Relaxed structures: P4/ncc Sr3SiO5(100) on Fm-3m Tl2PtCl6(100)

2 cells of Sr3SiO5(100) on 3 of Tl2PtCl6(100), with [010] along [011]; the film is strained by −0.7% and −4.7% in the plane and +2.4% along its normal. The learned potential PET-MAD placed the film on the substrate, for up to three pairs of terminations. DFT then relaxed up to 6 Å on each side of the interface, with the rest of the substrate held and the rest of the film rigid, and the same atoms of each slab alone.

The strained slab of P4/ncc Sr3SiO5(100) alone (120 O, 24 Si and 72 Sr atoms), relaxed in r2SCAN+rVV10:
216
Lattice="6.8572 0 0 0 20.5717 0 0 0 34.56" pbc="T T F"
Sr 0.953 3.86 6.592
Sr 3.524 9.004 6.59
Sr 0.953 14.146 6.592
Sr 3.524 19.29 6.59
O 6.673 2.131 7.497
O 4.663 7.278 7.497
O 6.673 12.417 7.497
O 4.663 17.564 7.497
O 4.417 0.562 7.592
O 0.059 5.705 7.593
O 4.417 10.848 7.592
O 0.059 15.991 7.593
Si 5.629 1.285 8.425
O 2.156 3.729 8.435
Si 5.703 6.428 8.425
O 2.32 8.872 8.434
Si 5.629 11.571 8.425
O 2.156 14.015 8.435
Si 5.703 16.714 8.425
O 2.32 19.158 8.434
Sr 2.107 1.214 8.761
Sr 2.368 6.357 8.762
Sr 2.107 11.499 8.761
Sr 2.368 16.643 8.762
O 6.533 0.213 9.259
O 4.797 5.356 9.256
O 6.533 10.498 9.259
O 4.797 15.642 9.256
O 4.936 2.202 9.583
O 6.397 7.343 9.585
O 4.936 12.488 9.583
O 6.397 17.628 9.585
Sr 6.801 3.883 9.787
Sr 4.531 9.024 9.786
Sr 6.801 14.168 9.787
Sr 4.531 19.31 9.786
Sr 3.537 3.825 10.625
Sr 0.938 8.968 10.626
Sr 3.537 14.111 10.625
Sr 0.938 19.253 10.626
O 3.012 0.255 10.958
O 1.465 5.395 10.959
O 3.012 10.54 10.958
O 1.465 15.681 10.959
O 1.227 2.186 11.134
O 3.246 7.33 11.135
O 1.227 12.472 11.134
O 3.246 17.616 11.135
Si 2.257 1.253 11.992
Sr 5.674 1.354 11.959
O 5.671 4.027 12.013
Si 2.218 6.396 11.993
Sr 5.657 6.497 11.961
O 5.661 9.17 12.013
Si 2.257 11.539 11.992
Sr 5.674 11.639 11.959
O 5.671 14.313 12.013
Si 2.218 16.682 11.993
Sr 5.657 16.783 11.961
O 5.661 19.456 12.013
O 3.305 2.236 12.732
O 1.167 7.375 12.733
O 3.305 12.521 12.732
O 1.167 17.661 12.733
O 1.496 0.316 13.065
O 2.981 5.461 13.067
O 1.496 10.602 13.065
O 2.981 15.747 13.067
Sr 0.977 3.836 13.286
Sr 3.498 8.978 13.287
Sr 0.977 14.121 13.286
Sr 3.498 19.264 13.287
Sr 4.405 3.842 14.21
Sr 0.07 8.987 14.21
Sr 4.405 14.128 14.21
Sr 0.07 19.273 14.21
O 6.41 2.22 14.433
O 4.924 7.364 14.431
O 6.41 12.506 14.433
O 4.924 17.65 14.431
O 4.596 0.306 14.759
O 6.735 5.447 14.761
O 4.596 10.592 14.759
O 6.735 15.732 14.761
Sr 2.237 1.187 15.515
Si 5.665 1.267 15.515
O 2.236 3.601 15.515
Sr 2.236 6.33 15.515
Si 5.665 6.41 15.513
O 2.237 8.744 15.515
Sr 2.237 11.473 15.515
Si 5.665 11.553 15.515
O 2.236 13.887 15.515
Sr 2.236 16.616 15.515
Si 5.665 16.696 15.513
O 2.237 19.03 15.515
O 6.732 0.302 16.266
O 4.596 5.448 16.266
O 6.732 10.588 16.266
O 4.596 15.734 16.266
O 4.923 2.222 16.597
O 6.41 7.362 16.597
O 4.923 12.508 16.597
O 6.41 17.648 16.597
Sr 0.07 3.844 16.819
Sr 4.405 8.987 16.819
Sr 0.07 14.13 16.819
Sr 4.405 19.273 16.819
Sr 3.498 3.837 17.742
Sr 0.977 8.98 17.743
Sr 3.498 14.123 17.742
Sr 0.977 19.266 17.743
O 2.981 0.318 17.963
O 1.494 5.459 17.966
O 2.981 10.604 17.963
O 1.494 15.745 17.966
O 1.165 2.231 18.297
O 3.305 7.378 18.296
O 1.165 12.517 18.297
O 3.305 17.663 18.296
Si 2.237 1.27 19.047
Sr 5.665 1.35 19.046
O 5.666 4.079 19.047
Si 2.238 6.413 19.049
Sr 5.666 6.494 19.047
O 5.666 9.221 19.047
Si 2.237 11.556 19.047
Sr 5.665 11.636 19.046
O 5.666 14.364 19.047
Si 2.238 16.699 19.049
Sr 5.666 16.78 19.047
O 5.666 19.507 19.047
O 3.305 2.236 19.798
O 1.167 7.375 19.799
O 3.305 12.521 19.798
O 1.167 17.661 19.799
O 1.496 0.316 20.131
O 2.981 5.461 20.133
O 1.496 10.602 20.131
O 2.981 15.747 20.133
Sr 0.977 3.836 20.352
Sr 3.498 8.978 20.353
Sr 0.977 14.121 20.352
Sr 3.498 19.264 20.353
Sr 4.405 3.842 21.275
Sr 0.07 8.987 21.275
Sr 4.405 14.128 21.275
Sr 0.07 19.273 21.275
O 6.41 2.22 21.498
O 4.924 7.364 21.496
O 6.41 12.506 21.498
O 4.924 17.65 21.496
O 4.596 0.306 21.825
O 6.735 5.447 21.827
O 4.596 10.592 21.825
O 6.735 15.732 21.827
O 2.245 3.641 22.528
O 2.227 8.784 22.529
O 2.245 13.927 22.528
O 2.227 19.07 22.529
Sr 2.223 1.192 22.6
Si 5.646 1.283 22.571
Sr 2.251 6.335 22.602
Si 5.685 6.426 22.57
Sr 2.223 11.478 22.6
Si 5.646 11.569 22.571
Sr 2.251 16.621 22.602
Si 5.685 16.712 22.57
O 6.673 0.343 23.42
O 4.654 5.487 23.418
O 6.673 10.629 23.42
O 4.654 15.773 23.418
O 4.895 2.285 23.602
O 6.436 7.426 23.603
O 4.895 12.571 23.602
O 6.436 17.712 23.603
Sr 0.106 3.857 23.934
Sr 4.372 9.001 23.935
Sr 0.106 14.143 23.934
Sr 4.372 19.287 23.935
Sr 3.381 3.797 24.781
Sr 1.095 8.941 24.782
Sr 3.381 14.083 24.781
Sr 1.095 19.227 24.782
O 2.956 0.34 24.939
O 1.518 5.48 24.943
O 2.956 10.625 24.939
O 1.518 15.766 24.943
O 1.351 2.32 25.294
O 3.122 7.464 25.289
O 1.351 12.606 25.294
O 3.122 17.75 25.289
Sr 5.803 1.326 25.81
Sr 5.53 6.467 25.811
Sr 5.803 11.612 25.81
Sr 5.53 16.753 25.811
Si 2.273 1.249 26.11
O 5.596 3.965 26.136
Si 2.204 6.394 26.11
O 5.734 9.11 26.137
Si 2.273 11.535 26.11
O 5.596 14.251 26.136
Si 2.204 16.68 26.11
O 5.734 19.396 26.137
O 3.49 1.991 26.915
O 0.988 7.135 26.917
O 3.49 12.277 26.915
O 0.988 17.421 26.917
O 1.249 0.379 27.031
O 3.232 5.529 27.032
O 1.249 10.665 27.031
O 3.232 15.815 27.032
Sr 4.377 3.818 27.984
Sr 0.097 8.961 27.984
Sr 4.377 14.104 27.984
Sr 0.097 19.247 27.984

The interface (72 Cl, 120 O, 12 Pt, 24 Si, 72 Sr and 24 Tl atoms), relaxed in r2SCAN+rVV10:
324
Lattice="6.8572 0 0 0 20.5717 0 0 0 56" pbc="T T F"
Cl 3.421 3.421 7.323
Cl 3.421 10.279 7.323
Cl 3.421 17.136 7.323
Tl 3.414 -0.001 7.65
Tl 3.414 6.856 7.65
Tl 3.414 13.713 7.65
Cl 1.784 1.765 9.686
Cl 5.074 1.772 9.673
Pt 3.425 3.422 9.66
Cl 1.772 5.069 9.681
Cl 5.062 5.084 9.677
Cl 1.784 8.622 9.686
Cl 5.074 8.629 9.673
Pt 3.425 10.28 9.66
Cl 1.772 11.927 9.681
Cl 5.062 11.941 9.677
Cl 1.784 15.479 9.686
Cl 5.074 15.486 9.673
Pt 3.425 17.137 9.66
Cl 1.772 18.784 9.681
Cl 5.062 18.799 9.677
Cl 3.431 3.424 12
Cl 3.431 10.281 12
Cl 3.431 17.138 12
Tl 0.006 3.426 12.105
Tl 0.006 10.283 12.105
Tl 0.006 17.141 12.105
Cl 6.855 -0.001 12.25
Tl 3.431 6.852 12.173
Cl 6.855 6.856 12.25
Tl 3.431 13.71 12.173
Cl 6.855 13.713 12.25
Tl 3.431 20.567 12.173
Pt 0 0 14.586
Cl 1.646 1.646 14.586
Cl 5.212 1.646 14.586
Cl 1.646 5.212 14.586
Cl 5.212 5.212 14.586
Pt 0 6.857 14.586
Cl 1.646 8.503 14.586
Cl 5.212 8.503 14.586
Cl 1.646 12.069 14.586
Cl 5.212 12.069 14.586
Pt 0 13.714 14.586
Cl 1.646 15.36 14.586
Cl 5.212 15.36 14.586
Cl 1.646 18.926 14.586
Cl 5.212 18.926 14.586
Cl 0 0 16.913
Cl 0 6.857 16.913
Cl 0 13.714 16.913
Tl 3.429 0 17.01
Tl 0 3.429 17.01
Tl 3.429 6.857 17.01
Tl 0 10.286 17.01
Tl 3.429 13.714 17.01
Tl 0 17.143 17.01
Cl 3.429 3.429 17.107
Cl 3.429 10.286 17.107
Cl 3.429 17.143 17.107
Cl 1.783 1.783 19.434
Cl 5.074 1.783 19.434
Pt 3.429 3.429 19.434
Cl 1.783 5.074 19.434
Cl 5.074 5.074 19.434
Cl 1.783 8.64 19.434
Cl 5.074 8.64 19.434
Pt 3.429 10.286 19.434
Cl 1.783 11.931 19.434
Cl 5.074 11.931 19.434
Cl 1.783 15.498 19.434
Cl 5.074 15.498 19.434
Pt 3.429 17.143 19.434
Cl 1.783 18.789 19.434
Cl 5.074 18.789 19.434
Tl 3.417 0.028 21.779
Cl 3.465 3.428 21.759
Tl 6.836 3.359 21.823
Cl 3.443 10.296 21.771
Cl 3.47 17.129 21.759
Tl 6.845 17.177 21.79
Tl 3.426 6.888 21.854
Tl 3.4 13.671 21.916
Cl 6.618 0.026 21.997
Cl 6.728 6.925 22.032
Tl 6.842 10.328 22.04
Cl 6.672 13.659 22.122
Cl 1.812 18.938 24.018
Cl 1.776 1.666 24.085
Cl 1.665 5.113 24.114
Cl 1.66 15.469 24.172
Cl 1.782 8.345 24.265
Pt 0.202 0.002 24.368
Cl 5.16 5.225 24.412
Pt 0.056 6.796 24.355
Cl 1.729 12.235 24.394
Pt 0.027 13.811 24.483
Cl 5.316 8.482 24.559
Cl 5.172 15.429 24.563
Cl 5.346 18.963 24.619
Cl 5.316 1.539 24.695
Cl 5.272 12.15 24.723
Tl 0.079 17.469 26.434
Tl 6.771 3.332 26.583
Cl 0.895 20.497 26.633
Cl 0.312 6.535 26.663
Cl 0.344 14.135 26.79
Sr 3.046 5.169 27.039
Tl 0.475 10.123 26.955
Sr 3.044 15.225 27.049
Sr 3.738 20.153 27.703
Sr 3.859 10.06 27.852
O 4.268 3.412 28.11
O 3.729 7.072 28.292
O 3.963 13.465 28.261
O 3.725 17.234 28.26
O 5.861 18.823 28.269
O 5.869 8.718 28.436
O 6.133 11.723 28.418
O 6.44 1.809 28.491
O 1.743 4.797 29.048
O 1.794 9.95 29.034
Si 5.108 2.459 29.134
O 1.712 15.159 29.129
O 1.811 20.158 29.117
Si 4.971 7.604 29.212
Si 5.015 12.63 29.167
Si 4.956 17.818 29.175
Sr 1.818 2.338 29.326
Sr 1.41 7.473 29.347
Sr 1.576 12.666 29.31
Sr 1.47 17.701 29.438
O 4.133 1.2 29.553
O 5.902 6.444 29.846
O 4.071 11.517 29.922
O 5.874 16.7 29.884
O 5.735 13.533 30.311
O 4.302 18.752 30.338
Sr 6.345 20.447 30.283
O 4.291 8.428 30.449
Sr 3.849 15.235 30.443
O 5.529 3.258 30.478
Sr 3.835 5.043 30.451
Sr 6.24 10.157 30.492
Sr 0.272 4.913 31.265
Sr 0.288 15.218 31.32
Sr 2.888 10.104 31.415
Sr 2.973 20.426 31.373
O 0.879 1.393 31.602
O 2.311 6.501 31.626
O 0.86 11.692 31.626
O 2.38 16.79 31.656
O 2.646 3.304 31.828
O 0.589 8.475 31.838
O 0.596 18.731 31.806
O 2.639 13.619 31.858
O 5.055 0.055 32.67
Si 1.592 2.387 32.668
O 5.03 5.196 32.719
Si 1.617 7.521 32.673
Sr 5.057 7.636 32.722
O 5.046 10.335 32.736
Si 1.596 12.68 32.679
Sr 5.023 12.779 32.705
O 5.04 15.453 32.696
Si 1.627 17.807 32.673
Sr 5.055 17.921 32.653
Sr 5.028 2.508 32.766
O 0.533 3.364 33.424
O 2.671 8.51 33.424
O 0.533 13.65 33.424
O 2.671 18.796 33.424
O 2.347 1.45 33.758
O 0.862 6.591 33.756
O 2.347 11.736 33.758
O 0.862 16.877 33.756
Sr 2.864 4.967 33.978
Sr 0.343 10.11 33.977
Sr 2.864 15.253 33.978
Sr 0.343 20.396 33.977
Sr 6.293 4.975 34.901
Sr 3.771 10.117 34.901
Sr 6.293 15.261 34.901
Sr 3.771 20.403 34.901
O 4.291 3.353 35.122
O 5.776 8.495 35.124
O 4.291 13.639 35.122
O 5.776 18.78 35.124
O 6.101 1.435 35.453
O 3.962 6.581 35.45
O 6.101 11.721 35.453
O 3.962 16.867 35.45
Sr 1.603 2.319 36.206
Si 5.032 2.399 36.205
O 1.604 4.733 36.207
Sr 1.603 7.462 36.206
Si 5.031 7.542 36.206
O 1.603 9.876 36.207
Sr 1.603 12.605 36.206
Si 5.032 12.684 36.205
O 1.604 15.019 36.207
Sr 1.603 17.748 36.206
Si 5.031 17.827 36.206
O 1.603 20.161 36.207
O 3.962 1.437 36.958
O 6.099 6.577 36.958
O 3.962 11.722 36.958
O 6.099 16.862 36.958
O 5.776 3.351 37.289
O 4.289 8.496 37.288
O 5.776 13.636 37.289
O 4.289 18.782 37.288
Sr 3.771 4.976 37.51
Sr 6.293 10.119 37.51
Sr 3.771 15.261 37.51
Sr 6.293 20.405 37.51
Sr 0.343 4.969 38.434
Sr 2.864 10.112 38.433
Sr 0.343 15.255 38.434
Sr 2.864 20.398 38.433
O 0.86 1.448 38.657
O 2.348 6.593 38.654
O 0.86 11.734 38.657
O 2.348 16.879 38.654
O 2.671 3.366 38.987
O 0.531 8.505 38.988
O 2.671 13.652 38.987
O 0.531 18.791 38.988
O 5.032 0.067 39.738
Si 1.604 2.402 39.74
Sr 5.033 2.482 39.739
O 5.033 5.21 39.739
Si 1.604 7.545 39.738
Sr 5.031 7.625 39.737
O 5.032 10.353 39.738
Si 1.604 12.688 39.74
Sr 5.033 12.768 39.739
O 5.033 15.496 39.739
Si 1.604 17.831 39.738
Sr 5.031 17.911 39.737
O 0.533 3.364 40.49
O 2.671 8.51 40.489
O 0.533 13.65 40.49
O 2.671 18.796 40.489
O 2.347 1.45 40.824
O 0.862 6.591 40.822
O 2.347 11.736 40.824
O 0.862 16.877 40.822
Sr 2.864 4.967 41.044
Sr 0.343 10.11 41.043
Sr 2.864 15.253 41.044
Sr 0.343 20.396 41.043
Sr 6.293 4.975 41.967
Sr 3.771 10.117 41.967
Sr 6.293 15.261 41.967
Sr 3.771 20.403 41.967
O 4.291 3.353 42.188
O 5.776 8.495 42.19
O 4.291 13.639 42.188
O 5.776 18.78 42.19
O 6.101 1.435 42.518
O 3.962 6.581 42.516
O 6.101 11.721 42.518
O 3.962 16.867 42.516
O 1.589 4.759 43.215
O 1.635 9.912 43.219
O 1.589 15.045 43.215
O 1.635 20.198 43.219
Sr 1.625 2.304 43.31
Si 5.048 2.413 43.269
Sr 1.616 7.476 43.277
Si 5.018 7.548 43.264
Sr 1.625 12.59 43.31
Si 5.048 12.699 43.269
Sr 1.616 17.762 43.277
Si 5.018 17.834 43.264
O 4.013 1.472 44.108
O 6.057 6.613 44.092
O 4.013 11.758 44.108
O 6.057 16.899 44.092
O 5.789 3.397 44.319
O 4.266 8.534 44.309
O 5.789 13.683 44.319
O 4.266 18.82 44.309
Sr 6.355 10.1 44.504
Sr 6.355 20.386 44.504
Sr 3.732 4.981 44.619
Sr 3.732 15.266 44.619
Sr 0.399 4.948 45.445
Sr 0.399 15.234 45.445
O 2.275 6.584 45.623
Sr 2.916 10.087 45.593
O 2.275 16.869 45.623
Sr 2.916 20.373 45.593
O 0.876 1.385 45.685
O 0.876 11.67 45.685
O 2.41 3.489 45.939
O 2.41 13.775 45.939
O 0.726 8.643 45.991
O 0.726 18.929 45.991
Sr 4.813 2.389 46.601
Sr 5.011 7.645 46.603
Sr 4.813 12.675 46.601
Sr 5.011 17.93 46.603
Si 1.566 2.403 46.775
O 5.065 5.091 46.844
Si 1.633 7.516 46.781
O 5.289 10.249 46.779
Si 1.566 12.689 46.775
O 5.065 15.377 46.844
Si 1.633 17.802 46.781
O 5.289 20.535 46.779
O 2.549 1.466 47.648
O 0.308 3.026 47.641
O 2.778 8.34 47.56
O 2.549 11.752 47.648
O 0.308 13.312 47.641
O 2.778 18.626 47.56
O 0.539 6.742 47.725
O 0.539 17.027 47.725
Sr 0.487 10.17 47.873
Sr 0.487 20.456 47.873
Sr 6.303 4.962 48.664
Sr 6.303 15.248 48.664

The strained slab of P4/ncc Sr3SiO5(100) alone (120 O, 24 Si and 72 Sr atoms), relaxed in r2SCAN+rVV10:
216
Lattice="6.8572 0 0 0 20.5717 0 0 0 34.56" pbc="T T F"
Sr 2.904 5.009 6.595
Sr 2.903 15.296 6.595
Sr 3.913 10.026 7.404
Sr 3.915 20.314 7.405
O 3.978 3.209 7.508
O 3.98 13.499 7.508
O 3.757 6.939 7.587
O 6.006 8.467 7.588
O 3.757 17.225 7.588
O 6.006 18.752 7.589
O 6.199 1.587 7.652
O 6.201 11.875 7.652
Si 5.071 2.421 8.444
O 1.659 4.871 8.41
Si 5.071 12.708 8.444
O 1.658 15.157 8.41
Si 5.015 7.543 8.468
O 1.851 9.983 8.479
Si 5.015 17.829 8.469
O 1.852 20.271 8.479
Sr 1.571 2.307 8.641
Sr 1.572 12.593 8.642
Sr 1.388 7.547 8.667
Sr 1.389 17.834 8.668
O 4.163 1.305 9.248
O 4.161 11.589 9.244
O 5.838 6.453 9.321
O 5.837 16.739 9.322
O 4.325 8.573 9.548
O 4.324 18.859 9.547
O 5.738 3.348 9.597
O 5.737 13.632 9.599
Sr 6.36 10.149 9.659
Sr 6.36 20.435 9.66
Sr 3.847 4.986 9.808
Sr 3.847 15.271 9.807
Sr 0.316 4.96 10.632
Sr 0.315 15.245 10.632
Sr 2.943 10.137 10.751
Sr 2.943 20.423 10.751
O 0.851 1.411 10.942
O 2.384 6.547 10.934
O 0.851 11.696 10.942
O 2.385 16.833 10.934
O 0.599 8.464 11.135
O 0.599 18.75 11.135
O 2.646 3.326 11.158
O 2.646 13.611 11.158
Sr 5.064 7.645 11.94
Sr 5.063 17.93 11.94
O 5.079 0.024 12.019
Si 1.605 2.394 11.991
Sr 5.061 2.48 11.974
O 5.038 5.166 12.021
Si 1.635 7.529 11.983
O 5.079 10.31 12.018
Si 1.605 12.68 11.991
Sr 5.061 12.766 11.976
O 5.038 15.452 12.022
Si 1.635 17.815 11.983
O 0.548 3.364 12.733
O 2.686 8.51 12.732
O 0.548 13.65 12.733
O 2.686 18.796 12.732
O 2.361 1.45 13.067
O 0.877 6.591 13.065
O 2.361 11.736 13.067
O 0.877 16.877 13.065
Sr 2.878 4.967 13.287
Sr 0.357 10.11 13.286
Sr 2.878 15.253 13.287
Sr 0.357 20.396 13.286
Sr 6.308 4.975 14.21
Sr 3.785 10.117 14.21
Sr 6.308 15.261 14.21
Sr 3.785 20.403 14.21
O 4.305 3.353 14.43
O 5.79 8.495 14.432
O 4.305 13.639 14.43
O 5.79 18.78 14.432
O 6.115 1.435 14.761
O 3.977 6.581 14.759
O 6.115 11.721 14.761
O 3.977 16.867 14.759
Sr 1.617 2.319 15.514
Si 5.046 2.398 15.513
O 1.618 4.733 15.515
Sr 1.617 7.462 15.515
Si 5.045 7.541 15.515
O 1.617 9.875 15.515
Sr 1.617 12.604 15.514
Si 5.046 12.684 15.513
O 1.618 15.019 15.515
Sr 1.617 17.748 15.515
Si 5.045 17.827 15.515
O 1.617 20.161 15.515
O 3.977 1.436 16.266
O 6.113 6.576 16.266
O 3.977 11.722 16.266
O 6.113 16.862 16.266
O 5.79 3.35 16.597
O 4.303 8.496 16.597
O 5.79 13.636 16.597
O 4.303 18.782 16.597
Sr 3.786 4.976 16.819
Sr 6.308 10.119 16.818
Sr 3.786 15.261 16.819
Sr 6.308 20.405 16.818
Sr 0.358 4.968 17.743
Sr 2.878 10.112 17.742
Sr 0.358 15.254 17.743
Sr 2.878 20.398 17.742
O 0.875 1.448 17.966
O 2.362 6.593 17.963
O 0.875 11.734 17.966
O 2.362 16.879 17.963
O 2.685 3.366 18.296
O 0.545 8.505 18.296
O 2.685 13.652 18.296
O 0.545 18.791 18.296
O 5.047 0.067 19.047
Si 1.618 2.402 19.049
Sr 5.047 2.482 19.047
O 5.047 5.21 19.047
Si 1.618 7.545 19.047
Sr 5.045 7.625 19.046
O 5.047 10.353 19.047
Si 1.618 12.688 19.049
Sr 5.047 12.768 19.047
O 5.047 15.496 19.047
Si 1.618 17.831 19.047
Sr 5.045 17.911 19.046
O 0.548 3.364 19.798
O 2.686 8.51 19.798
O 0.548 13.65 19.798
O 2.686 18.796 19.798
O 2.361 1.45 20.132
O 0.877 6.591 20.13
O 2.361 11.736 20.132
O 0.877 16.877 20.13
Sr 2.878 4.967 20.352
Sr 0.357 10.11 20.351
Sr 2.878 15.253 20.352
Sr 0.357 20.396 20.351
Sr 6.308 4.975 21.275
Sr 3.785 10.117 21.275
Sr 6.308 15.261 21.275
Sr 3.785 20.403 21.275
O 4.305 3.353 21.496
O 5.79 8.495 21.498
O 4.305 13.639 21.496
O 5.79 18.78 21.498
O 6.115 1.435 21.827
O 3.977 6.581 21.825
O 6.115 11.721 21.827
O 3.977 16.867 21.825
O 1.604 4.759 22.523
O 1.65 9.912 22.527
O 1.604 15.045 22.523
O 1.65 20.198 22.527
Sr 1.64 2.304 22.619
Si 5.062 2.413 22.577
Sr 1.63 7.476 22.586
Si 5.033 7.548 22.572
Sr 1.64 12.59 22.619
Si 5.062 12.699 22.577
Sr 1.63 17.762 22.586
Si 5.033 17.834 22.572
O 4.027 1.471 23.416
O 6.072 6.613 23.4
O 4.027 11.757 23.416
O 6.072 16.898 23.4
O 5.804 3.397 23.628
O 4.28 8.534 23.618
O 5.804 13.682 23.628
O 4.28 18.82 23.618
Sr 6.369 10.1 23.812
Sr 6.369 20.386 23.812
Sr 3.747 4.98 23.928
Sr 3.747 15.266 23.928
Sr 0.414 4.948 24.753
Sr 0.414 15.233 24.753
O 2.29 6.584 24.932
Sr 2.931 10.087 24.901
O 2.29 16.869 24.932
Sr 2.931 20.372 24.901
O 0.89 1.384 24.994
O 0.89 11.67 24.994
O 2.425 3.489 25.248
O 2.425 13.775 25.248
O 0.74 8.643 25.3
O 0.74 18.929 25.3
Sr 4.827 2.389 25.909
Sr 5.025 7.645 25.912
Sr 4.827 12.675 25.909
Sr 5.025 17.93 25.912
Si 1.581 2.403 26.084
Si 1.648 7.516 26.09
O 5.303 10.249 26.087
Si 1.581 12.689 26.084
Si 1.648 17.802 26.09
O 5.303 20.535 26.087
O 5.079 5.091 26.152
O 5.079 15.377 26.152
O 0.323 3.025 26.95
O 2.792 8.34 26.868
O 0.323 13.311 26.95
O 2.792 18.626 26.868
O 2.563 1.466 26.957
O 0.553 6.741 27.034
O 2.563 11.752 26.957
O 0.553 17.027 27.034
Sr 0.501 10.17 27.181
Sr 0.501 20.456 27.181
Sr 6.317 4.962 27.972
Sr 6.317 15.248 27.972
